Relaxed structures: Pnnm PtO2(100) on F-43m AlAs(110)

3 cells of PtO2(100) on 2 of AlAs(110), with [01-1] along [001]; the film is strained by +3.7% and +2.3% in the plane and −3.5% along its normal. The learned potential PET-MAD placed the film on the substrate, for up to three pairs of terminations. DFT then relaxed up to 6 Å on each side of the interface, with the rest of the substrate held and the rest of the film rigid, and the same atoms of each slab alone.

The interface (18 Al, 18 As, 60 O and 30 Pt atoms), relaxed in r2SCAN+rVV10:
126
Lattice="0 5.6672 0 -8.0146 0 0 0 0 51.84" pbc="T T F"
As -6.015 4.08 6.603
As -2.008 4.08 6.603
Al -4.011 5.238 7.282
Al -0.003 5.238 7.282
Al -6.01 2.849 8.725
Al -2.003 2.849 8.725
As -4.008 1.425 8.838
As -0.001 1.425 8.838
As -6.01 4.222 10.801
As -2.003 4.222 10.801
Al -8.013 5.653 10.841
Al -4.006 5.653 10.841
As -4.007 1.417 12.824
As 0 1.417 12.824
Al -6.011 2.834 12.824
Al -2.004 2.834 12.824
Al -4.007 0 14.827
Al 0 0 14.827
As -6.011 4.25 14.827
As -2.004 4.25 14.827
As -4.007 1.417 16.831
As 0 1.417 16.831
Al -6.011 2.834 16.831
Al -2.004 2.834 16.831
Al -4.045 5.539 18.733
As -6.097 4.23 18.845
As -1.951 4.289 18.797
Al -8.01 0.098 18.944
As -4.006 1.453 20.521
Al -1.974 2.731 20.656
Al -6.028 2.805 20.84
As -0.008 1.367 21.154
As -2.626 4.04 22.646
Al -4.007 0.514 22.697
As -5.043 3.952 22.795
Al -0.455 0.877 23.77
O -4.951 1.229 24.032
O -7.641 5.007 24.006
O -2.241 3.156 24.173
Pt -3.028 1.354 24.793
Pt -0.299 3.214 24.782
Pt -5.726 5.154 24.852
O -1.04 1.401 25.425
O -3.769 5.229 25.444
O -6.422 3.337 25.45
O -6.496 0.612 26.421
O -1.202 4.46 26.421
O -3.865 2.568 26.452
Pt -0.412 0.487 27.137
Pt -5.76 2.418 27.104
Pt -3.106 4.318 27.112
O -2.373 0.491 27.673
O -7.725 2.338 27.682
O -5.08 4.244 27.683
O -5.058 1.417 28.67
O -2.388 3.308 28.666
O -7.742 5.191 28.696
Pt -3.104 1.489 29.247
Pt -0.435 3.366 29.247
Pt -5.78 5.262 29.254
O -1.157 1.56 29.839
O -6.5 3.45 29.839
O -3.829 5.339 29.839
O -6.497 0.612 30.817
O -3.826 2.501 30.817
O -1.154 4.39 30.817
Pt -0.438 0.541 31.412
Pt -5.781 2.431 31.412
Pt -3.109 4.32 31.412
O -2.394 0.472 32.006
O -7.737 2.361 32.006
O -5.065 4.25 32.006
O -5.067 1.418 32.99
O -2.396 3.307 32.99
O -7.739 5.196 32.99
Pt -3.111 1.487 33.582
Pt -0.439 3.376 33.582
Pt -5.782 5.265 33.582
O -1.157 1.56 34.181
O -6.5 3.45 34.181
O -3.829 5.339 34.181
O -6.497 0.612 35.16
O -3.826 2.501 35.16
O -1.154 4.39 35.16
Pt -0.438 0.541 35.754
Pt -5.781 2.431 35.754
Pt -3.109 4.32 35.754
O -2.394 0.472 36.348
O -7.737 2.361 36.348
O -5.065 4.25 36.348
O -5.067 1.418 37.333
O -2.396 3.307 37.333
O -7.739 5.196 37.333
Pt -3.111 1.487 37.924
Pt -0.439 3.376 37.924
Pt -5.782 5.265 37.924
O -1.157 1.56 38.524
O -6.5 3.45 38.524
O -3.829 5.339 38.524
O -6.497 0.612 39.502
O -3.826 2.501 39.502
O -1.154 4.39 39.502
Pt -0.438 0.541 40.097
Pt -5.781 2.431 40.097
Pt -3.109 4.32 40.097
O -2.38 0.455 40.718
O -7.723 2.344 40.718
O -5.051 4.233 40.718
O -5.061 1.41 41.653
O -2.39 3.299 41.653
O -7.733 5.189 41.653
Pt -3.114 1.488 42.272
Pt -0.442 3.377 42.272
Pt -5.785 5.267 42.272
O -1.169 1.574 42.913
O -6.512 3.463 42.913
O -3.841 5.352 42.913
O -6.49 0.589 43.832
O -3.819 2.478 43.832
O -1.147 4.367 43.832
Pt -0.437 0.528 44.419
Pt -5.78 2.417 44.419
Pt -3.109 4.306 44.419
O -2.244 0.253 45.224
O -7.587 2.142 45.224
O -4.916 4.031 45.224

The strained slab of Pnnm PtO2(100) alone (60 O and 30 Pt atoms), relaxed in r2SCAN+rVV10:
90
Lattice="0 5.6672 0 -8.0146 0 0 0 0 34.56" pbc="T T F"
O -4.904 1.133 6.71
O -2.233 3.022 6.711
O -7.576 4.911 6.71
Pt -3.115 1.438 7.562
Pt -0.444 3.327 7.562
Pt -5.787 5.216 7.562
O -1.161 1.507 8.142
O -6.503 3.396 8.142
O -3.832 5.285 8.142
O -6.528 0.594 9.08
O -3.856 2.483 9.08
O -1.184 4.372 9.081
Pt -0.456 0.509 9.703
Pt -5.799 2.398 9.703
Pt -3.128 4.287 9.703
O -2.398 0.421 10.31
O -7.741 2.31 10.31
O -5.07 4.199 10.31
O -5.072 1.369 11.268
O -2.401 3.258 11.267
O -7.744 5.147 11.268
Pt -3.124 1.449 11.865
Pt -0.453 3.338 11.865
Pt -5.796 5.227 11.865
O -1.174 1.524 12.452
O -6.517 3.413 12.452
O -3.846 5.302 12.452
O -6.514 0.575 13.43
O -3.843 2.464 13.43
O -1.171 4.353 13.43
Pt -0.455 0.505 14.025
Pt -5.798 2.394 14.025
Pt -3.126 4.283 14.025
O -2.411 0.436 14.619
O -7.754 2.325 14.619
O -5.082 4.214 14.619
O -5.084 1.381 15.603
O -2.413 3.27 15.603
O -7.756 5.159 15.603
Pt -3.128 1.45 16.195
Pt -0.456 3.339 16.195
Pt -5.799 5.229 16.195
O -1.174 1.524 16.794
O -6.517 3.413 16.794
O -3.846 5.302 16.794
O -6.514 0.575 17.773
O -3.843 2.464 17.773
O -1.171 4.353 17.773
Pt -0.455 0.505 18.367
Pt -5.798 2.394 18.367
Pt -3.126 4.283 18.367
O -2.411 0.436 18.961
O -7.754 2.325 18.961
O -5.082 4.214 18.961
O -5.084 1.381 19.946
O -2.413 3.27 19.946
O -7.756 5.159 19.946
Pt -3.128 1.45 20.537
Pt -0.456 3.339 20.537
Pt -5.799 5.229 20.537
O -1.174 1.524 21.137
O -6.517 3.413 21.137
O -3.846 5.302 21.137
O -6.514 0.575 22.115
O -3.843 2.464 22.115
O -1.171 4.353 22.115
Pt -0.455 0.505 22.71
Pt -5.798 2.394 22.71
Pt -3.126 4.283 22.71
O -2.397 0.418 23.331
O -7.74 2.307 23.331
O -5.068 4.196 23.331
O -5.079 1.374 24.266
O -2.407 3.263 24.266
O -7.75 5.152 24.266
Pt -3.131 1.452 24.885
Pt -0.459 3.341 24.885
Pt -5.802 5.23 24.885
O -1.186 1.537 25.526
O -6.529 3.426 25.526
O -3.858 5.315 25.526
O -6.508 0.552 26.445
O -3.836 2.441 26.445
O -1.165 4.33 26.445
Pt -0.454 0.491 27.032
Pt -5.797 2.38 27.032
Pt -3.126 4.269 27.032
O -2.261 0.217 27.837
O -7.604 2.106 27.837
O -4.933 3.995 27.837
